Relaxed structures from a DFT study of one added water molecule (whole or as two hydroxyls) in amorphous In-Zn oxide (In:Zn = 1:1)

They can include metastable forms and reference structures, such as a clean host or a free molecule. Learned potentials proposed many of the starting structures, and made any amorphous part.

A periodic cell (H2In36O91Zn36), relaxed in r2SCAN:
165
Lattice="12.7836 0 0 0 12.7836 0 0 0 12.7836" pbc="T T T"
Zn 4.822 5.038 0.119
O 2.155 3.794 0.209
O 8.104 5.025 0.286
In 10.322 5.425 0.392
In 4.522 12.036 0.355
Zn 1.026 2.271 0.476
O 5.412 6.924 0.485
In 7.6 7.123 0.544
O 9.69 7.519 0.51
Zn 7.655 0.62 0.553
Zn 5.405 8.963 0.572
O 10.864 0.872 0.688
Zn 5.337 2.387 0.669
Zn 1.745 10.253 0.748
H 9.987 0.43 1.012
O 12.116 6.283 1
O 2.449 6.672 0.955
O 10.751 10.349 1.062
In 11.637 8.352 1.178
Zn 10.777 2.709 1.342
In 1.079 5.141 1.488
In 8.622 10.483 1.459
In 12.176 12.169 1.514
O 12.55 3.397 1.641
O 7.156 8.978 1.576
O 3.89 9.091 1.723
O 2.895 11.598 1.665
O 7.03 2.159 1.777
O 8.887 12.594 1.778
O 0.848 0.912 1.944
O 5.214 4.44 1.996
O 4.085 1.66 2.066
O 0.671 9.268 2.104
O 5.824 11.77 2.05
In 7.577 4.176 2.211
O 9.845 4.183 2.185
Zn 5.233 6.427 2.445
O 7.244 6.416 2.743
In 2.391 7.948 2.69
In 2.594 0.432 3.015
In 4.365 10.565 3.119
In 5.951 0.781 3.241
O 1.962 3.953 3.162
In 3.921 3.397 3.388
O 0.926 6.505 3.373
O 11.083 8.38 3.437
O 11.621 11.715 3.431
In 0.257 2.465 3.484
Zn 7.131 8.38 3.471
O 8.722 10.331 3.622
Zn 12.342 9.935 3.683
In 9.584 12.424 3.725
O 10.94 1.79 3.819
O 4.01 6.884 3.844
O 8.135 3.967 4.207
O 4.175 12.414 4.213
In 10.202 3.773 4.328
O 2.938 9.38 4.332
In 11.839 6.702 4.365
O 5.756 9.515 4.355
O 7.485 0.004 4.483
O 5.316 2.363 4.49
O 1.585 1.338 4.656
Zn 8.005 5.985 4.713
Zn 9.68 8.977 4.701
O 12.404 4.14 4.807
Zn 7.118 10.846 4.754
In 1.494 5.204 4.949
O 10.087 5.846 5.084
O 8.011 7.915 5.222
Zn 6.729 3.316 5.334
Zn 4.413 8.419 5.286
Zn 4.441 5.808 5.407
O 3.255 4.317 5.525
O 6.263 5.266 5.473
O 12.782 9.932 5.605
Zn 1.889 10.331 5.555
Zn 11.051 1.18 5.726
O 9.879 12.376 5.777
O 0.277 6.645 6.079
Zn 4.205 12.776 6.108
O 10.384 2.919 6.357
Zn 11.293 11.076 6.444
O 2.443 11.866 6.531
O 10.127 9.378 6.564
In 7.939 0.096 6.66
O 7.411 10.759 6.687
In 1.408 0.936 6.784
O 7.35 2.221 6.791
Zn 12.091 3.753 6.834
O 12.226 0.295 6.924
O 4.761 7.216 6.867
Zn 0.39 8.441 6.865
O 5.816 0.005 7.143
Zn 9.968 6.038 7.07
In 8.089 8.867 7.215
O 3.517 1.558 7.314
O 0.948 2.96 7.441
O 8.357 4.949 7.401
O 2.271 9.008 7.353
In 6.357 5.59 7.511
Zn 5.61 1.934 7.646
In 2.964 3.675 7.601
In 8.962 2.936 7.908
O 2.287 5.679 7.857
O 5.07 3.975 7.983
O 11.387 5.089 8.121
Zn 2.408 10.823 8.158
O 9.205 0.801 8.301
O 9.196 7.393 8.286
Zn 6.053 11.129 8.263
In 3.249 7.462 8.387
O 11.512 10.929 8.433
Zn 10.635 8.98 8.538
Zn 11.199 0.346 8.627
O 12.398 8.066 8.666
H 12.448 10.905 8.696
In 0.415 6.029 8.756
O 6.727 9.228 8.877
O 4.15 11.386 8.962
O 1.47 0.618 9.113
In 3.546 0.813 9.461
O 11.41 2.217 9.502
Zn 0.639 2.439 9.531
Zn 8.555 5.898 9.512
O 5.428 1.768 9.637
O 6.51 5.84 9.57
O 2.97 3.042 9.76
O 8.839 3.85 9.795
O 1.315 10.663 9.765
O 7.228 11.896 9.79
Zn 6.122 7.681 10.042
Zn 8.938 0.086 10.13
In 4.996 3.909 10.104
O 1.726 7.135 10.138
O 4.234 8.2 10.137
In 11.017 4.209 10.165
O 0.378 4.436 10.204
O 9.69 9.509 10.222
In 0.601 8.851 10.489
O 10.821 12.519 10.642
Zn 6.456 0.614 10.737
In 3.717 10.287 10.688
In 7.595 10.032 10.75
O 10.092 5.982 10.927
In 1.077 12.431 11.004
Zn 2.101 4.209 11.148
O 3.822 5.332 11.243
Zn 9.941 7.868 11.26
O 7.49 8.014 11.409
O 3.206 12.384 11.388
Zn 11.212 1.508 11.475
O 8.242 1.338 11.552
O 0.421 1.554 11.58
In 8.149 3.403 11.703
In 10.722 10.713 11.714
In 3.096 7.237 11.838
O 11.803 8.777 11.791
O 2.321 9.247 11.948
O 5.953 3.596 11.961
O 5.36 10.357 12.005
O 10.398 3.412 12.167
O 8.586 11.09 12.243
O 5.805 0.697 12.532
O 0.24 11.347 12.579

A periodic cell (H2In36O91Zn36), relaxed in HSE06:
165
Lattice="12.7836 0 0 0 12.7836 0 0 0 12.7836" pbc="T T T"
Zn 4.898 5.076 0.076
O 2.127 3.811 0.206
O 8.1 5.02 0.281
In 10.322 5.414 0.389
In 4.502 12.048 0.374
Zn 1.021 2.277 0.484
O 5.441 6.93 0.506
In 7.617 7.129 0.532
O 9.701 7.495 0.493
Zn 7.649 0.639 0.574
Zn 5.421 8.97 0.59
O 10.857 0.873 0.702
Zn 5.357 2.402 0.688
Zn 1.74 10.251 0.741
O 2.432 6.694 0.932
H 9.99 0.432 1.017
O 12.111 6.277 0.982
O 10.756 10.319 1.056
In 11.651 8.339 1.177
Zn 10.792 2.716 1.357
In 8.647 10.467 1.442
In 1.078 5.152 1.477
In 12.178 12.192 1.521
O 7.188 8.973 1.57
O 12.56 3.408 1.659
O 3.893 9.094 1.736
O 2.882 11.605 1.675
O 7.035 2.164 1.8
O 8.884 12.571 1.777
O 0.848 0.916 1.958
O 5.226 4.421 1.969
O 4.07 1.658 2.073
O 0.677 9.251 2.097
O 5.785 11.788 2.073
In 7.599 4.178 2.208
O 9.845 4.194 2.181
Zn 5.249 6.403 2.448
O 7.253 6.408 2.746
In 2.402 7.943 2.68
In 2.59 0.436 3.023
In 4.347 10.569 3.127
O 1.984 3.958 3.156
In 5.929 0.778 3.253
O 0.93 6.498 3.347
In 3.929 3.398 3.354
O 11.094 8.366 3.435
O 11.594 11.706 3.408
In 0.271 2.478 3.489
Zn 7.144 8.39 3.463
O 8.712 10.316 3.612
Zn 12.346 9.933 3.67
In 9.553 12.376 3.72
O 10.967 1.834 3.809
O 4.011 6.862 3.838
O 8.149 3.974 4.201
O 4.153 12.412 4.225
In 10.213 3.786 4.326
O 2.937 9.373 4.333
O 5.752 9.514 4.338
In 11.858 6.703 4.358
O 7.467 -0.001 4.481
O 5.315 2.383 4.464
O 1.574 1.332 4.655
Zn 8.003 5.986 4.707
Zn 9.686 8.966 4.692
O 12.425 4.146 4.81
Zn 7.108 10.841 4.759
In 1.501 5.206 4.918
O 10.111 5.846 5.072
O 8.016 7.916 5.221
Zn 6.74 3.311 5.319
Zn 4.42 8.404 5.261
Zn 4.444 5.799 5.421
O 3.232 4.334 5.549
O 6.268 5.259 5.498
O 0.006 9.933 5.591
Zn 1.902 10.317 5.579
Zn 11.043 1.189 5.697
O 9.866 12.397 5.754
O 0.306 6.655 6.039
Zn 4.186 12.765 6.126
O 10.384 2.929 6.354
Zn 11.302 11.089 6.432
O 10.127 9.394 6.548
In 7.93 0.098 6.65
O 2.426 11.867 6.554
O 7.425 10.765 6.685
In 1.399 0.937 6.781
O 7.333 2.22 6.797
Zn 12.1 3.758 6.83
O 12.218 0.314 6.909
O 4.741 7.213 6.862
Zn 0.392 8.433 6.858
Zn 9.98 6.03 7.063
O 5.814 12.775 7.146
In 8.103 8.876 7.197
O 3.509 1.56 7.324
O 0.952 2.949 7.447
O 8.366 4.944 7.411
O 2.257 9.016 7.38
In 6.359 5.558 7.524
In 2.951 3.679 7.607
Zn 5.599 1.916 7.665
In 8.956 2.933 7.89
O 2.28 5.679 7.908
O 5.056 3.972 8.017
O 11.407 5.093 8.124
Zn 2.379 10.831 8.191
O 9.186 0.806 8.294
O 9.208 7.406 8.254
Zn 6.065 11.133 8.282
In 3.243 7.465 8.375
O 11.486 10.947 8.419
Zn 10.643 8.984 8.517
Zn 11.18 0.35 8.614
O 12.403 8.056 8.665
H 12.408 10.922 8.72
In 0.414 6.027 8.789
O 6.76 9.238 8.867
O 4.134 11.37 8.98
O 1.47 0.612 9.123
In 3.526 0.798 9.46
O 11.413 2.208 9.516
Zn 0.638 2.432 9.531
O 6.54 5.877 9.542
Zn 8.57 5.901 9.484
O 5.393 1.736 9.652
O 2.952 3.039 9.764
O 8.852 3.83 9.782
O 1.222 10.689 9.757
O 7.227 11.886 9.822
Zn 6.115 7.699 10.028
Zn 8.928 0.101 10.138
In 4.952 3.868 10.115
O 4.216 8.201 10.122
In 11.015 4.194 10.16
O 0.361 4.436 10.214
O 1.705 7.142 10.156
O 9.729 9.479 10.236
In 0.605 8.862 10.475
In 7.661 10.014 10.723
In 3.747 10.285 10.708
O 10.804 12.507 10.653
Zn 6.44 0.603 10.767
O 10.094 5.965 10.908
In 1.082 12.427 11.018
Zn 2.094 4.22 11.15
O 3.829 5.341 11.236
Zn 10.034 7.846 11.263
O 7.428 8.053 11.432
O 3.196 12.378 11.388
Zn 11.223 1.492 11.477
O 8.221 1.352 11.563
O 0.424 1.536 11.594
In 8.159 3.413 11.685
In 10.734 10.708 11.723
In 3.067 7.237 11.819
O 11.836 8.783 11.799
O 5.963 3.597 11.933
O 2.325 9.262 11.923
O 5.322 10.382 12.052
O 10.393 3.419 12.169
O 8.614 11.06 12.234
O 5.787 0.702 12.56
O 0.235 11.366 12.601

A periodic cell (In36O90Zn36), relaxed in r2SCAN:
162
Lattice="12.7836 0 0 0 12.7836 0 0 0 12.7836" pbc="T T T"
Zn 4.907 5.048 0.14
O 2.124 3.796 0.252
O 8.093 5.074 0.332
In 4.562 12.069 0.397
Zn 7.961 0.714 0.535
O 10.872 0.96 0.531
Zn 0.988 2.27 0.514
In 10.327 5.455 0.469
O 5.432 6.954 0.481
In 7.613 7.16 0.585
O 9.705 7.545 0.572
Zn 5.426 9.015 0.612
Zn 5.434 2.336 0.655
Zn 1.652 10.332 0.78
O 2.451 6.664 0.998
O 12.11 6.31 1.105
O 10.754 10.355 1.118
In 11.643 8.375 1.245
Zn 10.743 2.679 1.307
In 1.073 5.135 1.534
In 8.633 10.502 1.487
In 11.979 12.312 1.517
O 7.184 9.009 1.596
O 12.524 3.408 1.695
O 2.907 11.569 1.682
O 7.102 2.184 1.778
O 3.992 9.008 1.844
O 8.726 12.521 1.931
O 0.835 0.908 1.975
O 4.114 1.629 2.033
O 5.256 4.486 2.023
O 0.682 9.27 2.15
O 5.795 11.732 2.113
O 9.845 4.157 2.215
In 7.587 4.202 2.251
Zn 5.234 6.494 2.474
In 2.395 7.952 2.716
O 7.247 6.477 2.806
In 2.583 0.419 3.026
In 6.007 0.767 3.21
O 1.983 3.919 3.197
In 4.363 10.556 3.177
In 3.952 3.385 3.332
O 0.948 6.492 3.408
In 0.252 2.45 3.515
Zn 7.201 8.434 3.525
O 11.114 8.409 3.542
O 11.597 11.742 3.471
Zn 12.363 9.985 3.689
O 8.716 10.278 3.713
In 9.552 12.429 3.771
O 10.954 1.771 3.91
O 3.991 6.861 3.895
O 8.142 3.982 4.25
O 4.146 12.425 4.241
In 10.208 3.754 4.349
O 5.339 2.36 4.447
In 11.86 6.68 4.381
O 2.933 9.37 4.375
O 5.771 9.498 4.421
O 7.453 0.009 4.559
O 1.511 1.263 4.712
O 12.42 4.15 4.843
Zn 8.003 5.996 4.767
Zn 9.73 9 4.817
Zn 7.105 10.858 4.804
In 1.522 5.196 4.97
O 10.103 5.831 5.093
Zn 6.709 3.326 5.344
O 8.086 7.93 5.321
Zn 4.415 8.392 5.313
Zn 4.43 5.781 5.444
O 6.253 5.272 5.504
O 3.251 4.289 5.58
O 0.009 9.973 5.646
Zn 1.913 10.351 5.584
Zn 11.053 1.162 5.803
O 9.852 12.397 5.819
Zn 4.205 0.025 6.12
O 0.293 6.654 6.11
O 10.417 2.909 6.422
Zn 11.3 11.117 6.356
O 2.452 11.863 6.584
In 7.911 0.124 6.709
O 10.205 9.502 6.749
O 7.411 10.787 6.742
In 1.383 0.893 6.846
O 7.319 2.238 6.816
Zn 12.112 3.8 6.857
O 4.768 7.205 6.915
Zn 0.436 8.447 6.871
O 12.168 0.096 7.047
Zn 9.956 5.991 7.069
O 5.796 0.021 7.193
O 3.515 1.564 7.345
In 8.079 8.911 7.27
O 8.332 4.949 7.35
O 2.295 9.002 7.388
O 0.915 2.909 7.486
In 6.347 5.608 7.548
In 2.946 3.663 7.636
Zn 5.591 1.952 7.689
In 8.923 2.986 7.917
O 2.298 5.678 7.902
O 5.063 3.989 8.038
O 11.403 5.128 8.149
Zn 2.412 10.813 8.202
O 9.207 0.869 8.325
O 9.162 7.365 8.263
Zn 6.044 11.152 8.315
In 3.272 7.464 8.442
Zn 11.2 0.604 8.648
Zn 10.6 8.711 8.595
O 12.435 8.125 8.7
In 0.437 6.058 8.791
O 6.747 9.253 8.933
O 4.161 11.383 9.014
O 1.483 0.592 9.117
In 3.56 0.781 9.487
O 11.452 2.277 9.625
Zn 0.719 2.468 9.62
O 6.533 5.89 9.598
Zn 8.549 5.954 9.593
O 5.42 1.763 9.686
O 2.937 3.043 9.793
O 8.857 3.915 9.796
O 7.275 11.927 9.799
O 1.436 10.635 9.867
Zn 8.997 0.085 10.146
In 4.973 3.889 10.145
Zn 6.143 7.718 10.111
In 11.029 4.277 10.218
O 0.388 4.491 10.248
O 1.753 7.152 10.18
O 4.251 8.21 10.2
O 9.794 9.554 10.178
O 10.932 12.437 10.457
In 0.633 8.86 10.564
Zn 6.503 0.636 10.775
In 7.654 10.073 10.762
In 3.699 10.298 10.755
O 10.094 6.071 10.918
In 1.096 12.427 11.026
Zn 2.104 4.242 11.206
O 3.842 5.326 11.295
Zn 9.939 7.933 11.338
O 7.589 8.048 11.424
O 3.228 12.409 11.439
O 8.309 1.394 11.507
Zn 11.299 1.449 11.495
O 0.531 1.583 11.556
In 8.19 3.465 11.717
In 10.8 10.746 11.754
In 3.135 7.245 11.905
O 11.824 8.787 11.851
O 5.993 3.595 11.971
O 5.382 10.374 12.029
O 2.329 9.247 12.057
O 10.385 3.564 12.192
O 8.691 11.115 12.23
O 5.945 0.649 12.587
O 0.165 11.405 12.604

A periodic cell (H2In36O91Zn36), relaxed in r2SCAN:
165
Lattice="12.7836 0 0 0 12.7836 0 0 0 12.7836" pbc="T T T"
O 8.17 5.269 0.21
O 5.317 6.946 0.219
O 2.172 3.751 0.293
In 10.329 5.585 0.375
Zn 8.661 0.739 0.467
Zn 0.985 2.26 0.524
In 7.504 7.259 0.495
O 10.717 0.995 0.567
Zn 5.988 2.455 0.559
O 9.669 7.697 0.582
In 4.117 12.533 0.581
Zn 1.516 10.315 0.733
Zn 5.559 9.727 0.835
O 12.164 6.369 0.916
O 7.903 2.59 1.047
O 2.46 6.684 0.995
O 10.776 10.422 1.183
Zn 10.695 2.821 1.325
In 11.614 8.388 1.255
In 1.048 5.147 1.457
In 8.68 10.453 1.521
O 5.423 4.045 1.64
O 7.18 9.037 1.645
In 11.92 12.36 1.561
O 12.53 3.415 1.655
O 4.15 8.836 1.874
O 2.707 11.425 1.851
O 0.766 0.897 2.002
O 5.509 11.578 1.984
O 8.484 12.488 2.032
O 3.849 1.272 2.098
In 7.718 4.424 2.16
O 9.965 4.43 2.237
Zn 4.991 6.95 2.182
O 0.633 9.264 2.169
O 6.958 6.496 2.575
In 2.277 7.933 2.701
In 3.933 3.25 2.874
O 2.024 3.89 3.147
In 2.356 0.235 3.242
In 5.784 0.449 3.314
O 0.874 6.423 3.33
In 4.204 10.429 3.251
In 0.247 2.493 3.494
O 11.092 8.386 3.522
O 11.551 11.768 3.518
Zn 7.117 8.23 3.553
Zn 12.288 9.993 3.744
O 8.703 10.212 3.742
O 10.937 1.862 3.799
O 3.89 6.774 3.806
In 9.458 12.293 3.807
O 5.427 2.354 4.039
O 8.156 4.012 4.171
In 10.235 3.825 4.33
In 11.873 6.699 4.415
O 2.833 9.25 4.409
O 5.699 9.389 4.416
O 4.078 12.277 4.362
O 7.322 12.637 4.58
O 1.387 1.241 4.772
O 12.457 4.138 4.844
Zn 9.683 8.888 4.814
In 1.556 5.184 4.906
Zn 7.077 10.674 4.864
Zn 8.069 5.836 5.134
Zn 6.677 3.232 5.168
Zn 4.426 5.624 5.238
O 10.169 5.847 5.2
O 8.006 7.822 5.326
Zn 4.359 8.243 5.304
O 6.198 5.139 5.471
Zn 11.039 1.173 5.629
O 3.192 4.244 5.633
O 12.739 9.928 5.687
Zn 1.867 10.243 5.686
O 9.82 12.403 5.828
O 0.385 6.66 6.055
Zn 4.139 12.657 6.268
O 10.4 2.919 6.388
Zn 11.254 11.088 6.49
O 2.376 11.8 6.65
In 7.877 0.093 6.695
O 7.258 2.221 6.712
O 10.134 9.383 6.675
Zn 12.121 3.777 6.838
O 7.431 10.745 6.761
O 12.132 0.26 6.946
In 1.358 0.89 6.899
O 4.721 7.119 6.88
Zn 0.401 8.389 6.93
O 8.297 5.025 7.131
Zn 10.022 6.027 7.197
O 5.782 12.747 7.223
In 8.09 8.857 7.307
O 3.489 1.512 7.354
O 2.274 8.981 7.443
O 0.902 2.908 7.549
In 6.259 5.588 7.507
In 2.926 3.643 7.641
Zn 5.584 1.899 7.705
In 8.835 3.071 7.818
O 5.06 3.916 8.016
O 2.317 5.647 7.999
O 11.464 5.103 8.159
O 9.16 0.948 8.258
Zn 2.406 10.76 8.304
O 9.198 7.366 8.357
Zn 6.057 11.124 8.358
Zn 11.137 0.876 8.455
In 3.287 7.433 8.465
O 11.672 10.775 8.531
Zn 10.644 8.796 8.621
O 12.447 8.015 8.749
In 0.484 6.016 8.894
O 6.737 9.272 8.921
H 12.629 10.742 8.883
O 1.458 0.576 9.146
O 4.112 11.387 9.079
H 11.242 11.37 9.215
In 3.53 0.777 9.528
O 6.537 5.953 9.508
O 5.416 1.665 9.692
O 11.459 2.301 9.653
Zn 0.729 2.483 9.667
O 8.877 3.983 9.727
Zn 8.508 6.042 9.734
O 2.916 2.976 9.81
O 1.11 10.641 9.773
O 7.279 11.937 9.796
Zn 9.003 0.089 10.025
In 4.96 3.804 10.096
Zn 6.139 7.752 10.079
In 11.024 4.305 10.191
O 4.263 8.253 10.177
O 9.752 9.6 10.22
O 0.4 4.464 10.335
O 1.814 7.125 10.27
O 10.928 12.427 10.434
In 0.668 8.787 10.625
In 7.627 10.107 10.81
Zn 6.51 0.576 10.907
O 10.162 6.121 10.933
In 3.856 10.322 10.864
In 0.976 12.408 10.998
Zn 2.151 4.251 11.243
O 3.855 5.278 11.224
O 7.659 8.016 11.326
Zn 9.908 7.989 11.339
O 8.36 1.319 11.402
Zn 11.254 1.488 11.496
O 3.089 12.342 11.501
O 0.47 1.558 11.601
O 6.188 3.686 11.723
In 8.3 3.429 11.754
In 10.784 10.755 11.79
In 3.31 7.258 11.945
O 11.838 8.848 11.879
O 5.641 10.403 11.873
O 2.379 9.311 12.045
O 10.448 3.579 12.17
O 8.715 11.137 12.299
O 5.647 0.801 12.58
O 0.096 11.455 12.638
Zn 5.121 5.037 12.742

A periodic cell (H2In36O91Zn36), relaxed in HSE06:
165
Lattice="12.7836 0 0 0 12.7836 0 0 0 12.7836" pbc="T T T"
O 8.164 5.279 0.206
O 5.318 6.959 0.211
O 2.161 3.755 0.306
In 10.324 5.592 0.363
Zn 8.683 0.771 0.489
Zn 0.976 2.259 0.534
Zn 6.019 2.472 0.539
In 7.509 7.267 0.491
O 10.733 1.01 0.566
O 9.677 7.687 0.576
In 4.107 12.542 0.597
Zn 1.517 10.311 0.735
Zn 5.567 9.731 0.845
O 12.157 6.364 0.909
O 7.92 2.614 1.042
O 2.456 6.69 0.988
In 11.624 8.379 1.238
O 10.786 10.402 1.17
Zn 10.717 2.845 1.319
In 1.046 5.155 1.452
In 8.703 10.44 1.504
O 5.426 4.055 1.612
O 7.199 9.045 1.631
In 11.905 12.362 1.556
O 12.546 3.428 1.673
O 4.147 8.843 1.88
O 2.698 11.432 1.862
O 0.745 0.893 2.014
O 5.483 11.597 2
O 8.544 12.46 2.021
O 3.81 1.264 2.101
In 7.742 4.442 2.151
O 9.969 4.45 2.232
Zn 4.997 6.957 2.179
O 0.638 9.242 2.161
O 6.964 6.509 2.562
In 2.284 7.923 2.698
In 3.933 3.245 2.801
In 2.335 0.235 3.241
O 2.048 3.882 3.155
In 4.189 10.428 3.249
In 5.735 0.441 3.349
O 0.877 6.411 3.312
In 0.256 2.5 3.5
Zn 7.139 8.247 3.546
O 11.097 8.375 3.523
O 11.528 11.754 3.495
Zn 12.289 9.984 3.733
O 8.688 10.185 3.739
O 10.959 1.906 3.798
O 3.893 6.771 3.807
In 9.44 12.238 3.812
O 5.423 2.366 3.989
O 8.163 4.031 4.158
In 10.241 3.84 4.323
In 11.886 6.7 4.4
O 2.83 9.253 4.402
O 5.693 9.391 4.402
O 4.048 12.272 4.369
O 7.301 12.627 4.565
O 1.371 1.226 4.771
O 12.472 4.136 4.849
Zn 9.69 8.877 4.822
In 1.553 5.18 4.884
Zn 7.066 10.665 4.876
Zn 6.677 3.232 5.136
Zn 8.068 5.835 5.157
O 10.191 5.846 5.191
Zn 4.42 5.622 5.252
O 8.011 7.825 5.337
Zn 4.36 8.237 5.287
O 6.193 5.129 5.49
Zn 11.022 1.186 5.612
O 3.16 4.284 5.681
O 12.744 9.929 5.68
Zn 1.871 10.234 5.699
O 9.802 12.424 5.81
O 0.401 6.671 6.014
Zn 4.116 12.655 6.282
O 10.397 2.932 6.39
Zn 11.266 11.102 6.496
In 7.863 0.1 6.675
O 7.242 2.225 6.702
O 10.137 9.408 6.677
O 2.359 11.801 6.666
Zn 12.128 3.784 6.842
O 7.443 10.754 6.765
O 12.119 0.276 6.938
In 1.345 0.888 6.9
O 4.706 7.109 6.879
Zn 0.411 8.374 6.928
O 8.297 5.029 7.141
Zn 10.042 6.017 7.191
O 5.778 12.744 7.214
In 8.11 8.871 7.311
O 3.476 1.516 7.361
In 6.243 5.567 7.513
O 2.276 8.979 7.455
O 0.901 2.891 7.559
Zn 5.572 1.896 7.711
In 2.905 3.651 7.661
In 8.823 3.071 7.797
O 5.041 3.914 8.049
O 2.303 5.65 8.057
O 9.137 0.953 8.245
O 11.486 5.107 8.172
O 9.223 7.377 8.33
Zn 2.395 10.757 8.319
Zn 11.113 0.886 8.445
Zn 6.07 11.135 8.37
In 3.284 7.429 8.46
O 11.674 10.8 8.547
Zn 10.662 8.803 8.619
O 12.465 8.011 8.755
In 0.482 6.021 8.95
O 6.763 9.281 8.918
H 12.622 10.762 8.901
O 4.104 11.376 9.095
O 1.464 0.555 9.158
H 11.238 11.382 9.234
In 3.519 0.758 9.512
O 6.567 5.989 9.473
O 5.387 1.641 9.699
O 11.463 2.291 9.663
Zn 0.729 2.468 9.676
O 8.893 3.962 9.71
Zn 8.528 6.027 9.684
O 2.899 2.963 9.818
O 1.099 10.642 9.79
O 7.269 11.934 9.82
Zn 8.983 0.103 10.024
In 4.921 3.757 10.113
Zn 6.149 7.765 10.07
In 11.024 4.29 10.191
O 4.257 8.242 10.165
O 9.761 9.587 10.22
O 1.804 7.129 10.307
O 0.388 4.459 10.356
O 10.897 12.412 10.438
In 0.678 8.794 10.634
In 7.636 10.106 10.812
Zn 6.497 0.574 10.931
O 10.16 6.108 10.918
In 3.873 10.311 10.874
In 1.009 12.396 11.021
O 3.862 5.267 11.222
Zn 2.15 4.251 11.256
O 7.655 8.034 11.339
Zn 9.894 7.976 11.335
O 8.345 1.327 11.413
Zn 11.272 1.446 11.487
O 3.102 12.327 11.518
O 0.482 1.536 11.608
In 8.313 3.436 11.742
O 6.208 3.689 11.687
In 10.786 10.739 11.782
In 3.31 7.25 11.942
O 11.852 8.853 11.876
O 5.645 10.387 11.874
O 2.396 9.314 12.041
O 10.439 3.602 12.172
O 8.731 11.107 12.293
O 5.623 0.815 12.597
O 0.094 11.462 12.644
Zn 5.171 5.057 12.709
